Relaxed structures from a DFT study of O on As's site in AlAs (F-43m)

They can include metastable forms and reference structures, such as a clean host or a free molecule. Learned potentials proposed many of the starting structures, and made any amorphous part.

A periodic cell (Al128As127O, charge +1), relaxed in r2SCAN:
256
Lattice="-11.3574 11.3574 11.3574 11.3574 -11.3574 11.3574 11.3574 11.3574 -11.3574" pbc="T T T"
Al 11.709 8.663 -8.662
Al 8.517 11.325 -8.515
As 10.074 9.928 -7.219
As 7.12 7.112 -7.112
As 12.816 7.114 -7.113
As 7.113 12.768 -7.101
Al 5.695 5.685 -5.684
Al 11.359 5.699 -5.698
Al 8.594 8.525 -5.749
Al 5.686 11.356 -5.677
As 7.1 4.259 -4.258
As 12.774 4.272 -4.271
As 4.27 7.097 -4.262
As 9.948 7.107 -4.27
As 7.147 9.93 -4.304
As 4.264 12.78 -4.256
Al 5.708 8.519 -2.863
Al 5.683 2.835 -2.835
Al 11.353 2.846 -2.846
Al 17.02 2.847 -2.846
Al 2.848 5.682 -2.833
Al 8.522 5.683 -2.847
Al 14.189 5.676 -2.831
Al 11.361 8.522 -2.837
Al 2.844 11.357 -2.838
Al 8.522 11.354 -2.844
Al 5.673 14.205 -2.834
Al 2.831 17.107 -2.762
As 7.09 1.412 -1.411
As 12.774 1.425 -1.424
As 18.438 1.424 -1.424
As 4.255 4.243 -1.41
As 9.931 4.259 -1.42
As 15.61 4.258 -1.414
As 1.424 7.102 -1.42
As 7.1 7.092 -1.422
As 12.772 7.099 -1.414
As 4.276 9.933 -1.436
As 9.936 9.936 -1.418
As 1.42 12.776 -1.42
As 7.097 12.778 -1.425
As 4.249 15.628 -1.408
As 1.429 18.577 -1.282
Al 5.666 -0.004 0.004
Al 11.357 0.003 -0.002
Al 17.019 0.001 0
Al 2.841 2.84 0.032
Al 8.512 2.835 0.004
Al 14.19 2.839 0.004
Al -0.002 5.694 0
Al 5.678 5.67 0.002
Al 11.351 5.676 0.003
Al 2.849 8.522 -0.004
Al 8.517 8.512 0.001
Al 5.68 11.355 -0.005
Al 2.834 14.195 0.005
Al 0.003 17.048 0.005
As 7.092 -1.424 1.425
As 12.779 -1.417 1.417
As 18.444 -1.418 1.419
As 4.137 1.282 1.43
As 9.938 1.42 1.422
As 15.612 1.421 1.426
As 7.052 4.21 1.428
As 1.417 4.269 1.419
As 12.773 4.259 1.424
As -1.422 7.102 1.426
As 4.262 7.097 1.418
As 9.92 7.08 1.425
As 1.416 9.935 1.417
As 7.098 9.935 1.418
As -1.421 12.776 1.422
As 4.258 12.772 1.416
As 1.423 15.622 1.425
As -1.283 18.577 1.43
O 1.754 -1.754 1.755
Al 2.695 -0.352 2.696
Al 11.358 -2.836 2.836
Al 17.028 -2.842 2.842
Al 8.518 -0.005 2.836
Al 0.031 2.84 2.843
Al 5.607 2.762 2.833
Al 11.357 2.839 2.846
Al 17.032 2.834 2.849
Al 8.492 5.649 2.839
Al -2.835 5.682 2.849
Al 2.841 5.686 2.842
Al 14.196 5.675 2.842
Al 5.681 8.516 2.84
Al 11.352 8.507 2.836
Al -2.84 11.357 2.846
Al 2.834 11.356 2.836
Al 8.517 11.354 2.834
Al 0.003 14.195 2.836
Al 5.681 14.189 2.833
Al -2.763 17.107 2.833
Al 5.706 -2.863 2.864
Al 14.192 0.004 2.85
Al -0.005 8.522 2.85
Al 2.862 17.009 2.864
As 1.429 1.282 4.138
As 4.243 -1.46 4.244
As 4.244 4.236 4.246
As 7.119 -4.274 4.274
As 12.781 -4.254 4.255
As 9.941 -1.416 4.259
As 15.617 -1.418 4.263
As 7.086 1.408 4.251
As 12.781 1.436 4.278
As -1.412 4.243 4.256
As 9.934 4.256 4.265
As 15.617 4.263 4.272
As -4.264 7.097 4.272
As 1.417 7.097 4.263
As 7.093 7.086 4.261
As 12.774 7.094 4.261
As -1.437 9.933 4.278
As 4.253 9.933 4.255
As 9.935 9.932 4.256
As -4.258 12.78 4.266
As 1.415 12.773 4.259
As 7.098 12.772 4.254
As -1.409 15.628 4.251
As 4.273 15.595 4.274
Al 2.832 2.762 5.609
Al 5.683 -5.685 5.685
Al 11.354 -5.667 5.667
Al 2.862 -2.863 5.707
Al 8.525 -2.833 5.682
Al 14.198 -2.84 5.683
Al 0.003 -0.004 5.667
Al 5.658 -0.003 5.659
Al 11.359 0.005 5.682
Al -2.836 2.835 5.684
Al 8.509 2.835 5.675
Al 14.195 2.864 5.709
Al -5.686 5.685 5.697
Al 0.001 5.67 5.68
Al 5.672 5.661 5.673
Al 11.358 5.678 5.688
Al -2.865 8.519 5.709
Al 2.839 8.516 5.683
Al 8.522 8.509 5.676
Al -5.679 11.356 5.688
Al -0.006 11.355 5.682
Al 5.666 11.36 5.667
Al -2.836 14.205 5.675
Al 2.832 14.189 5.682
As 7.101 -7.102 7.102
As 12.789 -7.082 7.082
As 4.273 -4.274 7.121
As 9.942 -4.254 7.1
As 1.423 -1.424 7.093
As 7.084 -1.418 7.086
As 12.779 -1.417 7.099
As -1.413 1.412 7.092
As 4.249 1.408 7.087
As 9.936 1.425 7.099
As 1.426 4.209 7.054
As -4.26 4.259 7.101
As 7.097 4.257 7.099
As 12.783 4.304 7.148
As -7.113 7.112 7.122
As -1.423 7.092 7.101
As 4.259 7.086 7.095
As 9.946 7.102 7.115
As -4.305 9.93 7.148
As 1.416 9.935 7.099
As 7.08 9.925 7.082
As -7.103 12.768 7.115
As -1.426 12.778 7.099
As 4.253 12.772 7.1
Al 11.333 -8.471 8.472
Al 8.509 -5.663 8.511
Al 5.681 -2.833 8.526
Al 11.359 -2.834 8.519
Al 2.834 -0.005 8.52
Al 8.51 0.004 8.512
Al 0.002 2.835 8.513
Al 5.673 2.835 8.511
Al 11.359 2.845 8.523
Al 2.838 5.648 8.494
Al -2.848 5.683 8.523
Al 8.521 5.674 8.523
Al -0.001 8.512 8.519
Al 5.675 8.509 8.524
Al 11.388 8.515 8.518
Al -8.516 11.325 8.518
Al -2.846 11.354 8.523
Al 2.832 11.354 8.519
Al 8.47 11.381 8.472
Al -5.75 8.525 8.596
As 12.796 -9.895 9.896
As 9.932 -7.082 9.934
As 7.098 -4.254 9.944
As 4.258 -1.416 9.943
As 9.931 -1.418 9.933
As 1.42 1.42 9.94
As 7.097 1.425 9.937
As -1.422 4.259 9.933
As 4.264 4.256 9.936
As 9.945 4.266 9.946
As -4.271 7.107 9.95
As 1.424 7.08 9.922
As 7.113 7.102 9.947
As -1.419 9.936 9.938
As 4.254 9.932 9.937
As 9.894 9.918 9.896
As -7.22 9.928 10.076
Al 11.023 -11.025 11.025
Al 8.47 -8.471 11.335
Al 5.666 -5.667 11.356
Al 2.835 -2.836 11.36
Al 8.518 -2.834 11.361
Al -0.004 0.002 11.358
Al 5.681 0.005 11.36
Al 11.354 0 11.355
Al -2.847 2.846 11.354
Al 2.844 2.839 11.358
Al 8.521 2.845 11.361
Al -5.699 5.698 11.361
Al 0.001 5.676 11.353
Al 5.686 5.678 11.36
Al -2.839 8.522 11.363
Al 2.834 8.507 11.354
Al 8.516 8.515 11.39
Al -8.663 8.662 11.71
As 9.894 -9.895 12.797
As 7.081 -7.082 12.791
As 4.253 -4.254 12.783
As 1.416 -1.417 12.781
As 7.098 -1.417 12.781
As -1.426 1.425 12.776
As 4.276 1.436 12.783
As -4.273 4.272 12.775
As 1.422 4.258 12.775
As 7.147 4.304 12.785
As -7.115 7.114 12.818
As -1.416 7.098 12.774
As 4.259 7.094 12.776
Al 5.681 -2.84 14.199
Al 2.849 0.004 14.193
Al 0.002 2.839 14.192
Al 5.708 2.864 14.197
Al -2.833 5.675 14.191
Al 2.84 5.675 14.198
As 4.262 -1.418 15.618
As 1.424 1.421 15.613
As -1.416 4.258 15.612
As 4.27 4.263 15.618
Al 2.841 -2.842 17.03
Al -0.002 0.001 17.021
Al -2.848 2.847 17.021
Al 2.847 2.834 17.034
As 1.417 -1.418 18.446
As -1.426 1.424 18.44

A periodic cell (Al128As127O, net moment 1 μB), relaxed in r2SCAN:
256
Lattice="-11.3574 11.3574 11.3574 11.3574 -11.3574 11.3574 11.3574 11.3574 -11.3574" pbc="T T T"
Al 11.713 8.671 -8.67
Al 8.545 11.356 -8.534
As 10.071 9.927 -7.221
As 7.122 7.114 -7.114
As 12.807 7.11 -7.11
As 7.114 12.768 -7.105
Al 8.598 8.532 -5.755
Al 5.697 5.688 -5.687
Al 11.363 5.697 -5.697
Al 5.689 11.359 -5.682
As 7.1 4.26 -4.26
As 12.774 4.269 -4.269
As 4.27 7.097 -4.263
As 9.947 7.108 -4.272
As 7.145 9.931 -4.305
As 4.264 12.78 -4.257
Al 5.707 8.519 -2.865
Al 5.678 2.837 -2.837
Al 11.354 2.845 -2.844
Al 17.025 2.843 -2.843
Al 2.845 5.675 -2.838
Al 8.522 5.685 -2.849
Al 14.191 5.675 -2.832
Al 11.362 8.522 -2.841
Al 2.844 11.358 -2.839
Al 8.522 11.356 -2.848
Al 5.672 14.207 -2.835
Al 2.825 17.112 -2.759
As 7.087 1.412 -1.412
As 12.776 1.424 -1.424
As 18.441 1.426 -1.426
As 4.252 4.242 -1.41
As 9.931 4.259 -1.421
As 15.611 4.259 -1.415
As 1.424 7.097 -1.42
As 7.099 7.093 -1.422
As 12.772 7.099 -1.415
As 4.275 9.932 -1.436
As 9.936 9.937 -1.419
As 1.42 12.777 -1.42
As 7.098 12.778 -1.426
As 4.249 15.63 -1.409
As 1.429 18.578 -1.285
Al 5.657 -0.005 0.005
Al 11.357 0.003 -0.003
Al 17.035 0 0
Al 2.823 2.812 0.002
Al 8.508 2.835 0.002
Al 14.195 2.838 0.004
Al 0 5.679 0
Al 5.674 5.667 -0.002
Al 11.352 5.676 0.003
Al 2.847 8.518 -0.006
Al 8.517 8.513 0
Al 5.681 11.355 -0.005
Al 2.834 14.199 0.005
Al 0.004 17.057 0.005
As 7.09 -1.424 1.425
As 12.781 -1.416 1.416
As 18.464 -1.416 1.416
As 4.136 1.285 1.43
As 9.937 1.42 1.421
As 15.617 1.42 1.425
As 7.052 4.211 1.427
As 1.415 4.25 1.416
As 12.775 4.259 1.424
As -1.421 7.097 1.424
As 4.259 7.094 1.418
As 9.921 7.081 1.425
As 1.415 9.933 1.416
As 7.098 9.934 1.419
As -1.421 12.777 1.421
As 4.257 12.773 1.415
As 1.424 15.624 1.425
As -1.286 18.578 1.43
O 1.833 -1.833 1.834
Al 2.686 -0.356 2.687
Al 11.359 -2.834 2.835
Al 17.042 -2.832 2.833
Al 8.515 -0.005 2.835
Al 14.196 0.006 2.848
Al 0.001 2.812 2.824
Al 5.602 2.759 2.826
Al 11.356 2.839 2.845
Al 17.039 2.838 2.846
Al 8.491 5.649 2.838
Al -2.839 5.675 2.846
Al 2.832 5.672 2.833
Al 14.196 5.679 2.845
Al -0.007 8.518 2.848
Al 5.678 8.513 2.839
Al 11.351 8.51 2.84
Al -2.84 11.358 2.845
Al 2.834 11.355 2.835
Al 8.519 11.353 2.838
Al 0.004 14.199 2.835
Al 5.681 14.19 2.835
Al -2.76 17.112 2.826
Al 5.697 -2.863 2.863
Al 2.862 17.018 2.863
As 1.429 1.285 4.137
As 4.246 -1.45 4.247
As 7.085 1.41 4.25
As 4.243 4.235 4.244
As -1.41 15.629 4.25
As 7.118 -4.272 4.273
As 12.781 -4.252 4.252
As 9.941 -1.415 4.258
As 15.621 -1.418 4.26
As 12.782 1.436 4.276
As -1.411 4.242 4.253
As 9.935 4.258 4.265
As 15.617 4.263 4.27
As -4.264 7.097 4.27
As 1.417 7.094 4.26
As 7.093 7.087 4.261
As 12.775 7.098 4.264
As -1.436 9.932 4.276
As 4.252 9.933 4.252
As 9.936 9.933 4.26
As -4.258 12.78 4.265
As 1.415 12.773 4.258
As 7.097 12.772 4.255
As 4.272 15.596 4.273
Al 2.825 2.759 5.603
Al 5.685 -5.686 5.686
Al 11.359 -5.669 5.669
Al 2.862 -2.863 5.697
Al 8.525 -2.834 5.682
Al 14.201 -2.839 5.679
Al 0.004 -0.005 5.658
Al 5.659 -0.006 5.66
Al 11.359 0.005 5.682
Al -2.838 2.837 5.678
Al 8.508 2.835 5.673
Al 14.195 2.866 5.708
Al -5.688 5.688 5.698
Al -0.002 5.667 5.675
Al 5.669 5.659 5.67
Al 11.355 5.682 5.69
Al -2.866 8.519 5.708
Al 2.838 8.513 5.679
Al 8.518 8.512 5.682
Al -5.683 11.359 5.69
Al -0.006 11.355 5.682
Al 5.668 11.355 5.669
Al -2.835 14.207 5.673
Al 2.834 14.19 5.682
As 7.101 -7.102 7.102
As 12.78 -7.085 7.085
As 4.272 -4.272 7.119
As 9.942 -4.254 7.098
As 1.424 -1.424 7.091
As 7.088 -1.417 7.088
As 12.78 -1.418 7.099
As -1.413 1.412 7.088
As 4.249 1.41 7.086
As 9.936 1.426 7.098
As 1.426 4.211 7.053
As -4.261 4.26 7.101
As 7.097 4.257 7.098
As 12.783 4.305 7.146
As -7.114 7.114 7.123
As -1.423 7.093 7.1
As 4.26 7.087 7.094
As 9.946 7.105 7.115
As -4.305 9.931 7.146
As 1.418 9.934 7.099
As 7.085 9.934 7.085
As -7.105 12.768 7.115
As -1.426 12.778 7.098
As 4.254 12.772 7.098
Al 11.339 -8.494 8.494
Al 8.514 -5.668 8.515
Al 5.681 -2.834 8.525
Al 11.361 -2.838 8.519
Al 2.834 -0.005 8.516
Al 8.512 0.003 8.513
Al 0.001 2.835 8.509
Al 5.672 2.835 8.508
Al 11.358 2.848 8.523
Al 2.838 5.649 8.492
Al -2.85 5.685 8.523
Al 8.52 5.679 8.52
Al -0.001 8.513 8.518
Al 5.682 8.512 8.519
Al 11.359 8.534 8.546
Al -8.534 11.356 8.546
Al -2.849 11.356 8.523
Al 2.837 11.353 8.519
Al 8.493 11.375 8.494
Al -5.756 8.532 8.598
As 12.751 -9.909 9.909
As 9.93 -7.085 9.931
As 7.097 -4.254 9.943
As 4.257 -1.415 9.942
As 9.933 -1.419 9.934
As 1.42 1.42 9.938
As 7.098 1.426 9.937
As -1.421 4.259 9.932
As 4.264 4.258 9.935
As 9.945 4.27 9.945
As -4.273 7.108 9.948
As 1.424 7.081 9.922
As 7.114 7.105 9.947
As -1.42 9.937 9.937
As 4.259 9.933 9.937
As 9.908 9.963 9.909
As -7.222 9.927 10.072
Al 11.306 -11.307 11.307
Al 8.493 -8.494 11.34
Al 5.668 -5.669 11.36
Al 2.834 -2.834 11.36
Al 8.519 -2.838 11.362
Al -0.003 0.003 11.358
Al 5.681 0.005 11.36
Al 11.354 0 11.355
Al -2.845 2.845 11.355
Al 2.844 2.839 11.357
Al 8.522 2.848 11.359
Al -5.698 5.697 11.364
Al 0.002 5.676 11.353
Al 5.689 5.682 11.356
Al -2.842 8.522 11.363
Al 2.839 8.51 11.351
Al 8.545 8.534 11.359
Al -8.671 8.671 11.713
As 9.908 -9.909 12.752
As 7.085 -7.085 12.781
As 4.252 -4.252 12.782
As 1.415 -1.416 12.782
As 7.098 -1.418 12.781
As -1.424 1.424 12.777
As 4.275 1.436 12.783
As -4.27 4.269 12.775
As 1.423 4.259 12.776
As 7.145 4.305 12.784
As -7.111 7.11 12.808
As -1.416 7.099 12.773
As 4.263 7.098 12.775
Al 5.678 -2.839 14.202
Al 2.847 0.006 14.197
Al 0.004 2.838 14.195
Al 5.708 2.866 14.196
Al -2.833 5.675 14.192
Al 2.844 5.679 14.196
As 4.259 -1.418 15.621
As 1.424 1.42 15.618
As -1.416 4.259 15.612
As 4.27 4.263 15.618
Al 2.832 -2.832 17.043
Al 0 0 17.036
Al -2.843 2.843 17.026
Al 2.845 2.838 17.04
As -1.427 1.426 18.442
As 1.415 -1.416 18.465

A periodic cell (Al128As127O, charge -1), relaxed in r2SCAN:
256
Lattice="-11.3574 11.3574 11.3574 11.3574 -11.3574 11.3574 11.3574 11.3574 -11.3574" pbc="T T T"
Al 11.345 8.54 -8.508
As 7.101 7.098 -7.089
As 12.765 7.135 -7.083
As 9.918 9.951 -7.081
As 7.085 12.78 -7.083
Al 5.678 5.688 -5.663
Al 11.363 5.685 -5.68
Al 8.505 8.526 -5.657
Al 5.662 11.362 -5.656
Al 8.502 14.197 -5.653
Al 11.318 11.364 -5.636
As 9.933 7.098 -4.254
As 15.625 7.069 -4.302
As 4.259 7.112 -4.228
As 7.077 9.943 -4.229
As 4.256 12.781 -4.228
As 9.874 12.766 -4.194
As 7.085 15.606 -4.227
Al 14.199 5.675 -2.863
Al 8.518 5.672 -2.84
Al 5.668 8.544 -2.782
Al 11.343 8.525 -2.831
Al 2.843 11.401 -2.751
Al 5.652 14.202 -2.777
Al 8.417 11.369 -2.736
As 4.252 15.714 -1.464
As 4.257 4.243 -1.427
As 9.947 4.248 -1.431
As 15.62 4.263 -1.43
As 7.095 7.082 -1.413
As 12.776 7.093 -1.43
As 9.917 9.938 -1.404
As 4.259 9.97 -1.325
As 6.938 12.735 -1.25
As 1.589 12.891 -1.249
Al 17.025 0.005 -0.006
Al 22.706 0.005 -0.004
Al 2.828 2.828 -0.01
Al 8.53 2.829 -0.007
Al 14.203 2.842 -0.007
Al 19.862 2.835 -0.008
Al 5.677 5.657 0.003
Al 11.365 5.667 -0.005
Al 2.832 8.481 -0.006
Al 8.521 8.492 0.007
Al 14.193 8.514 -0.004
Al 0.087 11.401 0.006
Al 11.333 11.363 0.017
Al 8.452 14.205 0.025
Al 5.525 11.316 0.336
Al 3.107 14.395 0.269
As 1.413 -1.407 1.421
As 7.103 -1.413 1.424
As 18.438 -1.408 1.424
As 4.257 1.416 1.42
As 9.948 1.414 1.421
As 15.611 1.421 1.424
As 21.282 1.42 1.421
As 1.411 4.243 1.419
As 7.105 4.239 1.419
As 12.784 4.254 1.422
As -1.39 7.112 1.422
As 4.264 7.072 1.426
As 9.945 7.076 1.423
As 12.77 9.935 1.415
As 1.513 9.97 1.421
As -1.39 12.781 1.418
As 9.9 12.771 1.425
As 6.953 15.519 1.424
As 1.373 15.714 1.414
As 4.253 18.457 1.415
As 7.128 9.87 1.465
O 4.573 12.035 1.735
Al 5.026 13.916 2.188
Al 3.174 11.316 2.687
Al 17.033 -2.841 2.847
Al 8.527 -0.003 2.849
Al 14.193 -0.009 2.845
Al 19.859 0.008 2.848
Al -0.011 2.831 2.848
Al 5.687 2.826 2.849
Al 11.371 2.828 2.845
Al 17.034 2.845 2.844
Al 8.532 5.649 2.844
Al -2.825 5.688 2.84
Al 2.841 5.657 2.839
Al 14.198 5.681 2.843
Al 0.056 8.544 2.83
Al 11.347 8.52 2.84
Al -2.818 11.362 2.824
Al 0.061 14.202 2.814
Al -2.825 17.037 2.844
Al 2.83 0.003 2.852
Al 5.71 8.454 2.872
Al 8.459 11.379 2.882
Al 2.816 17.053 2.866
As 1.588 12.735 4.1
As 6.893 12.848 4.055
As 4.262 15.519 4.115
As -1.391 9.943 4.239
As -4.245 12.78 4.247
As -1.389 15.606 4.248
As 12.767 -4.258 4.273
As 4.261 -1.413 4.265
As 9.943 -1.422 4.275
As 15.612 -1.424 4.272
As 1.396 1.412 4.283
As 7.119 1.419 4.281
As 12.786 1.412 4.273
As 4.256 4.239 4.267
As 9.952 4.241 4.269
As -1.429 4.25 4.27
As 15.617 4.263 4.268
As 7.123 7.046 4.285
As -4.251 7.098 4.263
As 1.425 7.082 4.257
As 12.773 7.102 4.259
As 4.303 9.87 4.29
As 9.923 9.941 4.255
Al 8.388 14.148 5.55
Al 0.102 11.369 5.579
Al 5.72 11.379 5.621
Al 2.862 14.205 5.614
Al 5.64 16.96 5.585
Al 8.505 -2.858 5.667
Al 2.836 -2.826 5.691
Al 14.189 -2.833 5.705
Al 5.687 -0.003 5.689
Al 11.37 -0.005 5.708
Al 2.831 2.829 5.692
Al 8.553 2.826 5.715
Al 14.203 2.84 5.698
Al 5.682 5.649 5.694
Al -5.675 5.679 5.694
Al -0.002 5.672 5.68
Al 11.36 5.675 5.685
Al -2.819 8.526 5.667
Al 2.844 8.492 5.683
Al 8.521 8.515 5.683
Al 11.336 11.364 5.669
Al -2.815 14.197 5.664
As -1.356 12.766 7.036
As 9.871 12.792 7.033
As 9.933 -4.261 7.095
As 1.41 -1.411 7.115
As 7.113 -1.422 7.105
As 12.8 -1.398 7.148
As 4.259 1.414 7.11
As 1.407 4.248 7.109
As 7.106 4.241 7.115
As 12.781 4.266 7.107
As -1.416 7.098 7.096
As 4.261 7.076 7.107
As 9.94 7.098 7.102
As 1.434 9.938 7.079
As 7.093 9.941 7.085
As -4.243 9.951 7.08
As 4.263 12.771 7.062
As -4.249 15.607 7.09
As 1.433 15.604 7.07
As 7.076 15.602 7.055
As 9.996 1.431 7.158
Al 8.498 -5.696 8.486
Al 14.188 -5.697 8.509
Al 5.679 -2.861 8.496
Al 11.359 -2.842 8.521
Al 2.833 0.002 8.534
Al 8.546 -0.005 8.532
Al -0.025 2.837 8.537
Al 5.683 2.828 8.533
Al -2.842 5.685 8.525
Al 2.833 5.667 8.527
Al 8.523 5.675 8.522
Al 14.186 5.729 8.491
Al -5.67 8.54 8.507
Al 0.007 8.525 8.505
Al 5.678 8.52 8.509
Al 11.351 8.538 8.513
Al -2.798 11.364 8.48
Al 2.855 11.363 8.495
Al 8.507 11.364 8.498
Al -5.672 14.189 8.509
Al 0.017 14.194 8.495
Al 5.666 14.193 8.489
Al 11.45 2.839 8.612
As 9.919 -7.106 9.921
As 7.111 -4.258 9.93
As 12.768 -4.286 9.931
As 4.263 -1.433 9.929
As 7.111 1.412 9.948
As 4.259 4.254 9.946
As 9.945 4.266 9.943
As -4.245 7.135 9.927
As 1.408 7.093 9.938
As 7.097 7.102 9.935
As 12.767 7.131 9.929
As -7.098 9.95 9.933
As -1.405 9.947 9.93
As 4.253 9.935 9.932
As 9.924 9.953 9.931
As -4.236 12.769 9.915
As 1.432 12.777 9.927
As 7.084 12.779 9.926
As 9.986 -1.398 9.962
As 1.407 1.42 9.952
As -1.45 4.247 9.953
Al 5.684 -5.676 11.349
Al 11.347 -5.697 11.35
Al -5.654 5.696 11.336
Al 11.329 5.729 11.349
Al -5.667 11.36 11.35
Al 8.543 -2.833 11.351
Al 5.683 -0.009 11.355
Al 2.831 2.842 11.365
Al 8.535 2.84 11.365
Al -0.025 5.675 11.361
Al 5.681 5.681 11.36
Al -8.515 8.526 11.362
Al -2.828 8.531 11.355
Al 2.834 8.514 11.355
Al 8.5 8.54 11.356
Al 0.015 11.359 11.352
As 7.102 -7.091 12.779
As 4.261 -4.26 12.775
As 7.11 -1.424 12.774
As 4.262 1.421 12.773
As 1.408 4.263 12.782
As 7.106 4.263 12.779
As -1.464 7.069 12.787
As 4.256 7.098 12.781
As 9.915 7.136 12.782
As 1.41 9.924 12.783
Al 5.685 -2.841 14.195
Al 2.832 0.005 14.187
Al -0.031 2.835 14.185
Al 5.682 2.845 14.196
Al -2.935 5.602 14.16
Al 2.83 5.682 14.203
Al -5.689 8.515 14.187
Al -0.024 8.497 14.199
As 4.262 -1.408 15.6
As 1.406 1.422 15.604
As -1.465 4.245 15.596
As 4.259 4.266 15.622
As -4.277 7.083 15.599
Al 2.836 -2.818 17.019
Al 5.686 0.008 17.022
Al 2.83 2.835 17.024
Al -0.033 5.662 17.017
As 4.263 -4.222 18.434
As 1.411 -1.404 18.443
As 4.259 1.42 18.444
As 1.402 4.251 18.438
Al -0.043 2.829 19.834
Al 2.834 0.005 19.868
As 1.395 1.424 21.272
